Relaxed crystal structures

K2NiP2 (Cmcm), relaxed in r2SCAN:
{"group": "Cmcm", "cell": {"a": 9.909, "b": 8.147, "c": 5.706}, "sites": [["K", "8g", 0.198, 0.5719, 0.25], ["Ni", "4c", 0, 0.9619, 0.25], ["P", "8f", 0, 0.2108, 0.0558]]}

K2NiP2 (Cmcm), relaxed in r2SCAN:
{"group": "Cmcm", "cell": {"a": 6.406, "b": 13.731, "c": 5.548}, "sites": [["K", "4c", 0, 0.7874, 0.25], ["K", "4c", 0, 0.4158, 0.25], ["Ni", "4a", 0, 0, 0], ["P", "8g", 0.1698, 0.1001, 0.25]]}

NiP2 (C2/c), relaxed in r2SCAN:
{"group": "C2/c", "cell": {"a": 6.473, "b": 5.573, "c": 5.596, "beta": 119.16}, "sites": [["Ni", "4d", 0.25, 0.25, 0.5], ["P", "8f", 0.1953, 0.115, 0.8332]]}

Cs2NiP2 (Cmcm), relaxed in r2SCAN:
{"group": "Cmcm", "cell": {"a": 6.986, "b": 14.597, "c": 5.912}, "sites": [["Cs", "4c", 0, 0.788, 0.25], ["Cs", "4c", 0, 0.4112, 0.25], ["Ni", "4a", 0, 0, 0], ["P", "8g", 0.1555, 0.0879, 0.25]]}

Rb2NiP2 (Cmcm), relaxed in r2SCAN:
{"group": "Cmcm", "cell": {"a": 6.676, "b": 14.092, "c": 5.727}, "sites": [["Rb", "4c", 0, 0.787, 0.25], ["Rb", "4c", 0, 0.413, 0.25], ["Ni", "4a", 0, 0, 0], ["P", "8g", 0.1629, 0.0945, 0.25]]}

Rb2NiP2 (Imma), relaxed in r2SCAN:
{"group": "Imma", "cell": {"a": 6.74, "b": 5.306, "c": 23.889}, "sites": [["Rb", "4e", 0, 0.25, 0.8634], ["Rb", "4e", 0, 0.25, 0.5531], ["Ni", "4a", 0, 0, 0], ["P", "8i", 0.1616, 0.25, 0.0596]]}

Rb2NiP2 (I4/mmm), relaxed in r2SCAN:
{"group": "I4/mmm", "cell": {"a": 10.045, "c": 13.626}, "sites": [["Rb", "4e", 0, 0, 0.2226], ["Rb", "8j", 0.2177, 0.5, 0], ["Rb", "4d", 0, 0.5, 0.25], ["Ni", "8i", 0.1871, 0, 0], ["P", "16m", 0.1932, 0.1932, 0.0804]]}
